Relaxed structures from a DFT study of these cases:
- a 2-atom Au cluster on Ru(0001)
- a single Au adatom on Ru(0001)
- a 3-atom Au cluster on Ru(0001)
- a 4-atom Au cluster on Ru(0001)
- a 5-atom Au cluster on Ru(0001)
- a 6-atom Au cluster on Ru(0001)

They can include metastable forms and reference structures, such as a clean host or a free molecule. Learned potentials proposed many of the starting structures, and made any amorphous part.

A slab (Au4Ru64), relaxed in PBEsol with the first 32 atoms held:
68
Lattice="10.7644 0 0 5.3822 9.3222 0 0 0 24.8492" pbc="T T F"
Ru 0 0 1.996
Ru 2.692 0 1.996
Ru 5.382 0 1.996
Ru 8.073 0 1.996
Ru 1.345 2.33 1.996
Ru 4.037 2.33 1.996
Ru 6.728 2.33 1.996
Ru 9.419 2.33 1.996
Ru 2.692 4.662 1.996
Ru 5.382 4.662 1.996
Ru 8.073 4.662 1.996
Ru 10.764 4.662 1.996
Ru 4.037 6.992 1.996
Ru 6.728 6.992 1.996
Ru 9.419 6.992 1.996
Ru 12.11 6.992 1.996
Ru 2.692 1.554 4.119
Ru 5.382 1.554 4.119
Ru 8.073 1.554 4.119
Ru 10.764 1.554 4.119
Ru 4.037 3.884 4.119
Ru 6.728 3.884 4.119
Ru 9.419 3.884 4.119
Ru 12.11 3.884 4.119
Ru 5.382 6.215 4.119
Ru 8.073 6.215 4.119
Ru 10.764 6.215 4.119
Ru 13.456 6.215 4.119
Ru 6.728 8.546 4.119
Ru 9.419 8.546 4.119
Ru 12.11 8.546 4.119
Ru 14.801 8.546 4.119
Ru 2.685 0.003 6.236
Ru 8.077 0.003 6.237
Ru 4.029 2.336 6.235
Ru 6.734 2.336 6.235
Ru 9.424 2.324 6.229
Ru 12.104 2.334 6.234
Ru 2.693 4.661 6.245
Ru 5.381 4.664 6.244
Ru 8.071 4.662 6.236
Ru 10.764 4.655 6.236
Ru 4.038 6.988 6.247
Ru 6.715 6.995 6.239
Ru 9.415 6.988 6.231
Ru 12.115 6.987 6.239
Ru 5.384 9.321 6.246
Ru 10.763 9.321 6.221
Ru 2.673 1.566 8.293
Ru 5.383 1.588 8.286
Ru 8.089 1.562 8.29
Ru 10.765 1.555 8.282
Ru 4.035 3.886 8.299
Ru 6.735 3.89 8.304
Ru 9.416 3.862 8.289
Ru 12.113 3.88 8.286
Ru 5.379 6.217 8.296
Ru 8.049 6.209 8.293
Ru 10.783 6.205 8.296
Ru 13.465 6.21 8.295
Ru 6.721 8.544 8.292
Ru 9.394 8.541 8.291
Ru 12.138 8.53 8.291
Ru 14.804 8.544 8.296
Au 3.972 0.841 10.504
Au 6.794 0.785 10.504
Au 9.366 5.405 10.483
Au 10.756 7.735 10.579

A slab (Au4Ru64), relaxed in RPBE with the first 32 atoms held:
68
Lattice="10.9376 0 0 5.4688 9.4723 0 0 0 25.2491" pbc="T T F"
Ru 0 0 2.028
Ru 2.735 0 2.028
Ru 5.469 0 2.028
Ru 8.203 0 2.028
Ru 1.367 2.368 2.028
Ru 4.102 2.368 2.028
Ru 6.837 2.368 2.028
Ru 9.57 2.368 2.028
Ru 2.735 4.737 2.028
Ru 5.469 4.737 2.028
Ru 8.203 4.737 2.028
Ru 10.937 4.737 2.028
Ru 4.102 7.104 2.028
Ru 6.836 7.104 2.028
Ru 9.57 7.104 2.028
Ru 12.305 7.104 2.028
Ru 2.735 1.579 4.185
Ru 5.469 1.579 4.185
Ru 8.203 1.579 4.185
Ru 10.937 1.579 4.185
Ru 4.102 3.947 4.185
Ru 6.836 3.947 4.185
Ru 9.57 3.947 4.185
Ru 12.305 3.947 4.185
Ru 5.469 6.315 4.185
Ru 8.203 6.315 4.185
Ru 10.937 6.315 4.185
Ru 13.672 6.315 4.185
Ru 6.837 8.683 4.185
Ru 9.57 8.683 4.185
Ru 12.305 8.683 4.185
Ru 15.039 8.683 4.185
Ru 2.727 -0.001 6.33
Ru 4.098 2.37 6.341
Ru 6.836 2.384 6.331
Ru 9.573 2.37 6.341
Ru 12.305 2.373 6.348
Ru 5.466 4.743 6.33
Ru 8.206 4.743 6.33
Ru 10.942 4.733 6.348
Ru 13.667 4.733 6.348
Ru 4.106 7.099 6.33
Ru 6.836 7.104 6.328
Ru 9.566 7.099 6.33
Ru 12.305 7.101 6.341
Ru 5.476 9.471 6.33
Ru 10.924 9.464 6.331
Ru 13.686 9.464 6.331
Ru 2.727 1.58 8.421
Ru 5.451 1.589 8.415
Ru 8.22 1.589 8.415
Ru 10.945 1.58 8.421
Ru 12.304 3.947 8.427
Ru 4.097 3.953 8.421
Ru 6.836 3.969 8.427
Ru 9.576 3.953 8.421
Ru 5.47 6.316 8.415
Ru 8.201 6.316 8.415
Ru 10.935 6.307 8.421
Ru 13.674 6.308 8.421
Ru 6.836 8.681 8.415
Ru 9.551 8.672 8.427
Ru 12.305 8.663 8.415
Ru 15.058 8.672 8.427
Au 6.835 2.533 10.701
Au 10.796 9.39 10.701
Au 13.814 9.39 10.701
Au 6.836 0.79 12.848

A slab (Au4Ru64), relaxed in PBEsol with the first 32 atoms held:
68
Lattice="10.7644 0 0 5.3822 9.3222 0 0 0 24.8492" pbc="T T F"
Ru 0 0 1.996
Ru 2.692 0 1.996
Ru 5.382 0 1.996
Ru 8.073 0 1.996
Ru 1.345 2.33 1.996
Ru 4.037 2.33 1.996
Ru 6.728 2.33 1.996
Ru 9.419 2.33 1.996
Ru 2.692 4.662 1.996
Ru 5.382 4.662 1.996
Ru 8.073 4.662 1.996
Ru 10.764 4.662 1.996
Ru 4.037 6.992 1.996
Ru 6.728 6.992 1.996
Ru 9.419 6.992 1.996
Ru 12.11 6.992 1.996
Ru 2.692 1.554 4.119
Ru 5.382 1.554 4.119
Ru 8.073 1.554 4.119
Ru 10.764 1.554 4.119
Ru 4.037 3.884 4.119
Ru 6.728 3.884 4.119
Ru 9.419 3.884 4.119
Ru 12.11 3.884 4.119
Ru 5.382 6.215 4.119
Ru 8.073 6.215 4.119
Ru 10.764 6.215 4.119
Ru 13.456 6.215 4.119
Ru 6.728 8.546 4.119
Ru 9.419 8.546 4.119
Ru 12.11 8.546 4.119
Ru 14.801 8.546 4.119
Ru 2.683 -0.001 6.232
Ru 4.032 2.333 6.241
Ru 6.727 2.345 6.231
Ru 9.422 2.333 6.241
Ru 12.109 2.335 6.249
Ru 5.379 4.668 6.232
Ru 8.076 4.667 6.232
Ru 10.768 4.658 6.248
Ru 13.451 4.659 6.249
Ru 4.04 6.986 6.232
Ru 6.727 6.991 6.229
Ru 9.414 6.986 6.232
Ru 12.109 6.987 6.24
Ru 5.389 9.321 6.232
Ru 10.75 9.314 6.231
Ru 13.468 9.314 6.231
Ru 2.682 1.555 8.296
Ru 5.362 1.565 8.283
Ru 8.092 1.565 8.283
Ru 10.772 1.555 8.296
Ru 4.031 3.89 8.296
Ru 6.727 3.908 8.3
Ru 9.424 3.89 8.296
Ru 12.109 3.884 8.299
Ru 5.383 6.216 8.29
Ru 8.071 6.215 8.29
Ru 10.761 6.207 8.296
Ru 13.458 6.207 8.296
Ru 6.727 8.543 8.29
Ru 9.398 8.533 8.301
Ru 12.109 8.523 8.283
Ru 14.821 8.533 8.3
Au 6.726 2.464 10.497
Au 10.648 9.255 10.498
Au 13.571 9.255 10.498
Au 6.727 0.777 12.578

A slab (Au5Ru64), relaxed in r2SCAN+rVV10 with the first 32 atoms held:
69
Lattice="10.7864 0 0 5.3932 9.3413 0 0 0 24.9" pbc="T T F"
Ru 0 0 2
Ru 2.697 0 2
Ru 5.393 0 2
Ru 8.09 0 2
Ru 1.348 2.335 2
Ru 4.045 2.335 2
Ru 6.742 2.335 2
Ru 9.438 2.335 2
Ru 2.697 4.671 2
Ru 5.393 4.671 2
Ru 8.09 4.671 2
Ru 10.786 4.671 2
Ru 4.045 7.006 2
Ru 6.742 7.006 2
Ru 9.438 7.006 2
Ru 12.135 7.006 2
Ru 2.697 1.557 4.127
Ru 5.393 1.557 4.127
Ru 8.09 1.557 4.127
Ru 10.786 1.557 4.127
Ru 4.045 3.892 4.127
Ru 6.742 3.892 4.127
Ru 9.438 3.892 4.127
Ru 12.135 3.892 4.127
Ru 5.393 6.228 4.127
Ru 8.09 6.228 4.127
Ru 10.786 6.228 4.127
Ru 13.483 6.228 4.127
Ru 6.742 8.563 4.127
Ru 9.438 8.563 4.127
Ru 12.135 8.563 4.127
Ru 14.831 8.563 4.127
Ru 6.743 2.33 6.242
Ru 5.39 4.675 6.242
Ru 8.101 4.677 6.246
Ru 10.794 4.675 6.248
Ru 13.481 4.676 6.248
Ru 9.445 7.011 6.249
Ru 12.128 7.003 6.237
Ru 14.827 7.011 6.247
Ru 10.79 9.337 6.248
Ru 13.486 9.335 6.247
Ru 0.005 0.003 6.262
Ru 2.695 0.003 6.263
Ru 1.35 2.333 6.263
Ru 4.041 2.333 6.254
Ru 9.451 2.34 6.251
Ru 6.752 7.015 6.251
Ru 5.367 1.541 8.309
Ru 8.126 1.542 8.305
Ru 2.694 1.556 8.315
Ru 10.788 1.562 8.32
Ru 4.017 3.878 8.309
Ru 6.756 3.901 8.288
Ru 9.462 3.89 8.307
Ru 12.136 3.895 8.307
Ru 8.1 6.25 8.307
Ru 10.788 6.229 8.292
Ru 13.467 6.236 8.297
Ru 5.398 6.267 8.305
Ru 12.134 8.545 8.297
Ru 6.747 8.562 8.32
Ru 9.441 8.563 8.307
Ru 14.827 8.561 8.315
Au 6.751 0.679 10.532
Au 3.963 5.508 10.532
Au 5.296 3.058 10.631
Au 8.204 3.123 10.568
Au 6.806 5.545 10.568

A slab (Au5Ru64), relaxed in r2SCAN+rVV10 with the first 32 atoms held:
69
Lattice="10.7864 0 0 5.3932 9.3413 0 0 0 24.9" pbc="T T F"
Ru 0 0 2
Ru 2.697 0 2
Ru 5.393 0 2
Ru 8.09 0 2
Ru 1.348 2.335 2
Ru 4.045 2.335 2
Ru 6.742 2.335 2
Ru 9.438 2.335 2
Ru 2.697 4.671 2
Ru 5.393 4.671 2
Ru 8.09 4.671 2
Ru 10.786 4.671 2
Ru 4.045 7.006 2
Ru 6.742 7.006 2
Ru 9.438 7.006 2
Ru 12.135 7.006 2
Ru 2.697 1.557 4.127
Ru 5.393 1.557 4.127
Ru 8.09 1.557 4.127
Ru 10.786 1.557 4.127
Ru 4.045 3.892 4.127
Ru 6.742 3.892 4.127
Ru 9.438 3.892 4.127
Ru 12.135 3.892 4.127
Ru 5.393 6.228 4.127
Ru 8.09 6.228 4.127
Ru 10.786 6.228 4.127
Ru 13.483 6.228 4.127
Ru 6.742 8.563 4.127
Ru 9.438 8.563 4.127
Ru 12.135 8.563 4.127
Ru 14.831 8.563 4.127
Ru 0.008 0.003 6.242
Ru 4.036 2.337 6.248
Ru 6.752 2.341 6.242
Ru 5.398 4.687 6.241
Ru 4.046 7.007 6.235
Ru 6.748 7.012 6.242
Ru 8.084 9.339 6.242
Ru 10.783 9.333 6.248
Ru 13.5 9.338 6.241
Ru 9.445 2.342 6.254
Ru 12.13 2.34 6.259
Ru 8.099 4.673 6.254
Ru 10.789 4.673 6.271
Ru 13.477 4.673 6.259
Ru 9.439 7 6.26
Ru 12.133 7.001 6.259
Ru 2.662 1.548 8.307
Ru 5.387 1.554 8.283
Ru 8.12 1.571 8.303
Ru 10.794 1.556 8.309
Ru 4.021 3.913 8.3
Ru 6.768 3.912 8.303
Ru 9.447 3.898 8.313
Ru 12.13 3.893 8.316
Ru 8.093 6.235 8.309
Ru 10.784 6.224 8.316
Ru 13.482 6.227 8.308
Ru 5.394 6.265 8.302
Ru 9.413 8.537 8.307
Ru 12.14 8.532 8.3
Ru 14.864 8.545 8.302
Ru 6.746 8.566 8.301
Au 3.935 2.331 10.549
Au 5.403 4.766 10.515
Au 10.727 9.249 10.549
Au 13.57 9.303 10.515
Au 6.831 2.387 10.62

A slab (Au5Ru64), relaxed in r2SCAN+rVV10 with the first 32 atoms held:
69
Lattice="10.7864 0 0 5.3932 9.3413 0 0 0 24.9" pbc="T T F"
Ru 0 0 2
Ru 2.697 0 2
Ru 5.393 0 2
Ru 8.09 0 2
Ru 1.348 2.335 2
Ru 4.045 2.335 2
Ru 6.742 2.335 2
Ru 9.438 2.335 2
Ru 2.697 4.671 2
Ru 5.393 4.671 2
Ru 8.09 4.671 2
Ru 10.786 4.671 2
Ru 4.045 7.006 2
Ru 6.742 7.006 2
Ru 9.438 7.006 2
Ru 12.135 7.006 2
Ru 2.697 1.557 4.127
Ru 5.393 1.557 4.127
Ru 8.09 1.557 4.127
Ru 10.786 1.557 4.127
Ru 4.045 3.892 4.127
Ru 6.742 3.892 4.127
Ru 9.438 3.892 4.127
Ru 12.135 3.892 4.127
Ru 5.393 6.228 4.127
Ru 8.09 6.228 4.127
Ru 10.786 6.228 4.127
Ru 13.483 6.228 4.127
Ru 6.742 8.563 4.127
Ru 9.438 8.563 4.127
Ru 12.135 8.563 4.127
Ru 14.831 8.563 4.127
Ru 4.049 2.324 6.245
Ru 5.405 4.664 6.231
Ru 13.462 4.671 6.241
Ru 6.754 7.008 6.246
Ru 9.445 7.014 6.244
Ru 14.82 7.024 6.241
Ru 10.783 9.331 6.245
Ru 8.088 0.008 6.25
Ru 10.788 0.007 6.254
Ru 6.741 2.329 6.253
Ru 9.439 2.334 6.255
Ru 12.13 2.33 6.254
Ru 8.095 4.674 6.253
Ru 10.779 4.668 6.25
Ru 12.136 7.005 6.256
Ru 8.093 9.339 6.265
Ru 2.7 1.552 8.318
Ru 5.398 1.552 8.318
Ru 8.094 1.552 8.314
Ru 10.788 1.556 8.311
Ru 4.034 3.869 8.26
Ru 6.76 3.881 8.318
Ru 9.445 3.891 8.314
Ru 12.109 3.883 8.323
Ru 5.408 6.249 8.26
Ru 8.098 6.225 8.319
Ru 10.777 6.233 8.306
Ru 13.466 6.238 8.313
Ru 6.747 8.563 8.318
Ru 9.442 8.56 8.305
Ru 12.125 8.568 8.306
Ru 14.826 8.589 8.324
Au 5.286 3.049 10.54
Au 2.708 4.537 10.519
Au 6.744 5.573 10.539
Au 4.169 7.063 10.52
Au 4.71 5.065 12.313

A slab (Au5Ru64), relaxed in RPBE with the first 32 atoms held:
69
Lattice="10.9376 0 0 5.4688 9.4723 0 0 0 25.2491" pbc="T T F"
Ru 0 0 2.028
Ru 2.735 0 2.028
Ru 5.469 0 2.028
Ru 8.203 0 2.028
Ru 1.367 2.368 2.028
Ru 4.102 2.368 2.028
Ru 6.837 2.368 2.028
Ru 9.57 2.368 2.028
Ru 2.735 4.737 2.028
Ru 5.469 4.737 2.028
Ru 8.203 4.737 2.028
Ru 10.937 4.737 2.028
Ru 4.102 7.104 2.028
Ru 6.836 7.104 2.028
Ru 9.57 7.104 2.028
Ru 12.305 7.104 2.028
Ru 2.735 1.579 4.185
Ru 5.469 1.579 4.185
Ru 8.203 1.579 4.185
Ru 10.937 1.579 4.185
Ru 4.102 3.947 4.185
Ru 6.836 3.947 4.185
Ru 9.57 3.947 4.185
Ru 12.305 3.947 4.185
Ru 5.469 6.315 4.185
Ru 8.203 6.315 4.185
Ru 10.937 6.315 4.185
Ru 13.672 6.315 4.185
Ru 6.837 8.683 4.185
Ru 9.57 8.683 4.185
Ru 12.305 8.683 4.185
Ru 15.039 8.683 4.185
Ru 0.003 0.002 6.346
Ru 2.731 0.002 6.347
Ru 1.367 2.364 6.347
Ru 4.098 2.366 6.344
Ru 6.836 2.363 6.333
Ru 9.579 2.371 6.338
Ru 5.465 4.738 6.333
Ru 8.211 4.741 6.334
Ru 10.942 4.739 6.333
Ru 13.669 4.739 6.335
Ru 6.843 7.111 6.338
Ru 9.575 7.107 6.334
Ru 12.296 7.099 6.324
Ru 15.034 7.108 6.333
Ru 10.939 9.468 6.335
Ru 13.672 9.466 6.333
Ru 2.728 1.575 8.424
Ru 5.441 1.561 8.427
Ru 8.239 1.562 8.422
Ru 10.94 1.583 8.428
Ru 4.072 3.931 8.427
Ru 9.594 3.941 8.418
Ru 12.303 3.947 8.415
Ru 6.851 3.955 8.411
Ru 8.21 6.338 8.418
Ru 10.937 6.315 8.4
Ru 13.654 6.323 8.407
Ru 5.472 6.354 8.422
Ru 6.84 8.683 8.428
Ru 9.57 8.681 8.415
Ru 12.303 8.663 8.407
Ru 15.036 8.681 8.422
Au 6.841 0.653 10.704
Au 8.347 3.158 10.738
Au 3.986 5.599 10.704
Au 6.908 5.65 10.738
Au 5.36 3.095 10.802

A slab (Au5Ru64), relaxed in PBEsol with the first 32 atoms held:
69
Lattice="10.7644 0 0 5.3822 9.3222 0 0 0 24.8492" pbc="T T F"
Ru 0 0 1.996
Ru 2.692 0 1.996
Ru 5.382 0 1.996
Ru 8.073 0 1.996
Ru 1.345 2.33 1.996
Ru 4.037 2.33 1.996
Ru 6.728 2.33 1.996
Ru 9.419 2.33 1.996
Ru 2.692 4.662 1.996
Ru 5.382 4.662 1.996
Ru 8.073 4.662 1.996
Ru 10.764 4.662 1.996
Ru 4.037 6.992 1.996
Ru 6.728 6.992 1.996
Ru 9.419 6.992 1.996
Ru 12.11 6.992 1.996
Ru 2.692 1.554 4.119
Ru 5.382 1.554 4.119
Ru 8.073 1.554 4.119
Ru 10.764 1.554 4.119
Ru 4.037 3.884 4.119
Ru 6.728 3.884 4.119
Ru 9.419 3.884 4.119
Ru 12.11 3.884 4.119
Ru 5.382 6.215 4.119
Ru 8.073 6.215 4.119
Ru 10.764 6.215 4.119
Ru 13.456 6.215 4.119
Ru 6.728 8.546 4.119
Ru 9.419 8.546 4.119
Ru 12.11 8.546 4.119
Ru 14.801 8.546 4.119
Ru 0.002 0.001 6.248
Ru 2.687 0.001 6.249
Ru 1.344 2.327 6.249
Ru 4.029 2.326 6.24
Ru 6.727 2.325 6.23
Ru 9.428 2.333 6.238
Ru 5.377 4.664 6.229
Ru 8.081 4.666 6.234
Ru 10.768 4.664 6.235
Ru 13.451 4.664 6.235
Ru 6.735 6.999 6.238
Ru 9.423 6.994 6.235
Ru 12.101 6.987 6.225
Ru 14.794 6.996 6.234
Ru 10.765 9.317 6.236
Ru 13.456 9.315 6.235
Ru 5.351 1.538 8.294
Ru 8.109 1.538 8.291
Ru 2.685 1.55 8.298
Ru 10.765 1.558 8.304
Ru 4.007 3.865 8.294
Ru 6.739 3.891 8.275
Ru 9.441 3.88 8.294
Ru 12.108 3.885 8.291
Ru 8.081 6.236 8.294
Ru 10.764 6.215 8.276
Ru 13.438 6.223 8.285
Ru 5.386 6.254 8.291
Ru 6.731 8.544 8.304
Ru 9.419 8.543 8.292
Ru 12.107 8.526 8.286
Ru 14.796 8.542 8.301
Au 6.727 0.699 10.498
Au 8.171 3.116 10.538
Au 3.969 5.477 10.499
Au 6.784 5.519 10.538
Au 5.298 3.059 10.601

A slab (Au5Ru64), relaxed in RPBE with the first 32 atoms held:
69
Lattice="10.9376 0 0 5.4688 9.4723 0 0 0 25.2491" pbc="T T F"
Ru 0 0 2.028
Ru 2.735 0 2.028
Ru 5.469 0 2.028
Ru 8.203 0 2.028
Ru 1.367 2.368 2.028
Ru 4.102 2.368 2.028
Ru 6.837 2.368 2.028
Ru 9.57 2.368 2.028
Ru 2.735 4.737 2.028
Ru 5.469 4.737 2.028
Ru 8.203 4.737 2.028
Ru 10.937 4.737 2.028
Ru 4.102 7.104 2.028
Ru 6.836 7.104 2.028
Ru 9.57 7.104 2.028
Ru 12.305 7.104 2.028
Ru 2.735 1.579 4.185
Ru 5.469 1.579 4.185
Ru 8.203 1.579 4.185
Ru 10.937 1.579 4.185
Ru 4.102 3.947 4.185
Ru 6.836 3.947 4.185
Ru 9.57 3.947 4.185
Ru 12.305 3.947 4.185
Ru 5.469 6.315 4.185
Ru 8.203 6.315 4.185
Ru 10.937 6.315 4.185
Ru 13.672 6.315 4.185
Ru 6.837 8.683 4.185
Ru 9.57 8.683 4.185
Ru 12.305 8.683 4.185
Ru 15.039 8.683 4.185
Ru 8.203 0.008 6.336
Ru 10.939 0.007 6.34
Ru 4.106 2.358 6.333
Ru 6.836 2.362 6.34
Ru 9.572 2.367 6.339
Ru 12.299 2.364 6.34
Ru 5.48 4.73 6.321
Ru 8.208 4.739 6.34
Ru 10.931 4.733 6.336
Ru 13.652 4.737 6.33
Ru 6.847 7.106 6.333
Ru 9.577 7.112 6.33
Ru 12.308 7.102 6.342
Ru 15.029 7.122 6.33
Ru 8.207 9.471 6.349
Ru 10.934 9.463 6.33
Ru 2.737 1.573 8.427
Ru 5.474 1.574 8.432
Ru 8.209 1.573 8.423
Ru 10.939 1.578 8.421
Ru 4.09 3.922 8.381
Ru 6.855 3.936 8.435
Ru 9.579 3.946 8.423
Ru 12.28 3.939 8.436
Ru 5.484 6.338 8.381
Ru 8.21 6.312 8.432
Ru 10.927 6.322 8.415
Ru 13.655 6.325 8.43
Ru 6.842 8.684 8.427
Ru 9.575 8.68 8.414
Ru 12.294 8.688 8.415
Ru 15.034 8.709 8.437
Au 5.364 3.08 10.715
Au 2.736 4.596 10.694
Au 6.85 5.654 10.715
Au 4.225 7.173 10.695
Au 4.776 5.136 12.566

A slab (Au5Ru64), relaxed in PBEsol with the first 32 atoms held:
69
Lattice="10.7644 0 0 5.3822 9.3222 0 0 0 24.8492" pbc="T T F"
Ru 0 0 1.996
Ru 2.692 0 1.996
Ru 5.382 0 1.996
Ru 8.073 0 1.996
Ru 1.345 2.33 1.996
Ru 4.037 2.33 1.996
Ru 6.728 2.33 1.996
Ru 9.419 2.33 1.996
Ru 2.692 4.662 1.996
Ru 5.382 4.662 1.996
Ru 8.073 4.662 1.996
Ru 10.764 4.662 1.996
Ru 4.037 6.992 1.996
Ru 6.728 6.992 1.996
Ru 9.419 6.992 1.996
Ru 12.11 6.992 1.996
Ru 2.692 1.554 4.119
Ru 5.382 1.554 4.119
Ru 8.073 1.554 4.119
Ru 10.764 1.554 4.119
Ru 4.037 3.884 4.119
Ru 6.728 3.884 4.119
Ru 9.419 3.884 4.119
Ru 12.11 3.884 4.119
Ru 5.382 6.215 4.119
Ru 8.073 6.215 4.119
Ru 10.764 6.215 4.119
Ru 13.456 6.215 4.119
Ru 6.728 8.546 4.119
Ru 9.419 8.546 4.119
Ru 12.11 8.546 4.119
Ru 14.801 8.546 4.119
Ru 8.072 0.007 6.238
Ru 10.766 0.006 6.242
Ru 4.04 2.319 6.232
Ru 6.729 2.324 6.241
Ru 9.42 2.33 6.241
Ru 12.105 2.326 6.242
Ru 5.394 4.654 6.218
Ru 8.079 4.664 6.241
Ru 10.758 4.659 6.237
Ru 13.435 4.662 6.228
Ru 6.74 6.995 6.232
Ru 9.426 7 6.232
Ru 12.112 6.991 6.243
Ru 14.79 7.009 6.228
Ru 10.761 9.312 6.232
Ru 8.076 9.321 6.252
Ru 4.027 3.861 8.245
Ru 5.397 6.235 8.245
Ru 2.694 1.549 8.305
Ru 5.388 1.548 8.306
Ru 8.079 1.548 8.299
Ru 10.765 1.553 8.295
Ru 6.748 3.873 8.306
Ru 9.427 3.883 8.299
Ru 12.085 3.876 8.31
Ru 8.082 6.213 8.306
Ru 10.754 6.221 8.291
Ru 13.437 6.226 8.3
Ru 6.733 8.546 8.305
Ru 9.424 8.543 8.289
Ru 12.099 8.551 8.291
Ru 14.797 8.571 8.31
Au 5.27 3.06 10.511
Au 2.717 4.532 10.49
Au 6.713 5.558 10.511
Au 4.162 7.034 10.491
Au 4.699 5.055 12.291

A slab (Au6Ru64), relaxed in r2SCAN+rVV10 with the first 32 atoms held:
70
Lattice="10.7864 0 0 5.3932 9.3413 0 0 0 24.9" pbc="T T F"
Ru 0 0 2
Ru 2.697 0 2
Ru 5.393 0 2
Ru 8.09 0 2
Ru 1.348 2.335 2
Ru 4.045 2.335 2
Ru 6.742 2.335 2
Ru 9.438 2.335 2
Ru 2.697 4.671 2
Ru 5.393 4.671 2
Ru 8.09 4.671 2
Ru 10.786 4.671 2
Ru 4.045 7.006 2
Ru 6.742 7.006 2
Ru 9.438 7.006 2
Ru 12.135 7.006 2
Ru 2.697 1.557 4.127
Ru 5.393 1.557 4.127
Ru 8.09 1.557 4.127
Ru 10.786 1.557 4.127
Ru 4.045 3.892 4.127
Ru 6.742 3.892 4.127
Ru 9.438 3.892 4.127
Ru 12.135 3.892 4.127
Ru 5.393 6.228 4.127
Ru 8.09 6.228 4.127
Ru 10.786 6.228 4.127
Ru 13.483 6.228 4.127
Ru 6.742 8.563 4.127
Ru 9.438 8.563 4.127
Ru 12.135 8.563 4.127
Ru 14.831 8.563 4.127
Ru 2.698 0.009 6.237
Ru 5.386 0.002 6.246
Ru 1.348 2.325 6.248
Ru 4.035 2.334 6.239
Ru 2.697 4.662 6.247
Ru 4.05 7.01 6.246
Ru 6.75 7.009 6.249
Ru 9.431 7.009 6.25
Ru 0.003 0.001 6.25
Ru 8.094 0.007 6.253
Ru 6.744 2.338 6.253
Ru 9.444 2.342 6.256
Ru 5.396 4.661 6.252
Ru 8.091 4.669 6.264
Ru 10.785 4.661 6.252
Ru 12.13 7.004 6.251
Ru 2.697 1.555 8.288
Ru 5.387 1.579 8.299
Ru 8.093 1.581 8.309
Ru 10.789 1.558 8.303
Ru 4.058 3.876 8.304
Ru 6.737 3.88 8.328
Ru 9.447 3.891 8.317
Ru 12.121 3.875 8.303
Ru 5.424 6.205 8.305
Ru 8.09 6.237 8.319
Ru 10.753 6.207 8.307
Ru 13.487 6.214 8.293
Ru 6.761 8.573 8.3
Ru 9.417 8.56 8.299
Ru 12.139 8.576 8.299
Ru 14.84 8.582 8.311
Au 6.722 0.91 10.543
Au 5.501 7.822 10.535
Au 12.073 5.334 10.564
Au 4.085 5.355 10.569
Au 10.675 7.795 10.564
Au 13.514 7.854 10.712

A slab (Au6Ru64), relaxed in r2SCAN+rVV10 with the first 32 atoms held:
70
Lattice="10.7864 0 0 5.3932 9.3413 0 0 0 24.9" pbc="T T F"
Ru 0 0 2
Ru 2.697 0 2
Ru 5.393 0 2
Ru 8.09 0 2
Ru 1.348 2.335 2
Ru 4.045 2.335 2
Ru 6.742 2.335 2
Ru 9.438 2.335 2
Ru 2.697 4.671 2
Ru 5.393 4.671 2
Ru 8.09 4.671 2
Ru 10.786 4.671 2
Ru 4.045 7.006 2
Ru 6.742 7.006 2
Ru 9.438 7.006 2
Ru 12.135 7.006 2
Ru 2.697 1.557 4.127
Ru 5.393 1.557 4.127
Ru 8.09 1.557 4.127
Ru 10.786 1.557 4.127
Ru 4.045 3.892 4.127
Ru 6.742 3.892 4.127
Ru 9.438 3.892 4.127
Ru 12.135 3.892 4.127
Ru 5.393 6.228 4.127
Ru 8.09 6.228 4.127
Ru 10.786 6.228 4.127
Ru 13.483 6.228 4.127
Ru 6.742 8.563 4.127
Ru 9.438 8.563 4.127
Ru 12.135 8.563 4.127
Ru 14.831 8.563 4.127
Ru 2.697 0.009 6.244
Ru 5.386 4.666 6.244
Ru 8.09 4.671 6.25
Ru 10.794 4.666 6.243
Ru 6.742 7.006 6.25
Ru 9.437 7.006 6.25
Ru 0.009 0.006 6.25
Ru 5.384 0.005 6.25
Ru 8.09 0 6.257
Ru 1.355 2.339 6.254
Ru 4.038 2.339 6.254
Ru 6.732 2.341 6.25
Ru 9.447 2.341 6.25
Ru 2.696 4.663 6.254
Ru 4.045 6.995 6.25
Ru 12.134 6.995 6.25
Ru 2.697 1.561 8.297
Ru 5.38 1.565 8.308
Ru 8.089 1.578 8.299
Ru 10.799 1.564 8.308
Ru 4.042 3.89 8.297
Ru 6.736 3.912 8.306
Ru 9.443 3.913 8.305
Ru 12.138 3.891 8.297
Ru 5.408 6.213 8.306
Ru 8.09 6.228 8.334
Ru 10.77 6.213 8.306
Ru 13.483 6.212 8.308
Ru 6.762 8.557 8.305
Ru 9.418 8.556 8.306
Ru 12.116 8.552 8.299
Ru 14.849 8.552 8.299
Au 8.091 3.22 10.545
Au 5.486 7.733 10.545
Au 10.697 7.733 10.545
Au 6.634 0.843 10.624
Au 9.549 0.842 10.625
Au 13.485 7.659 10.624
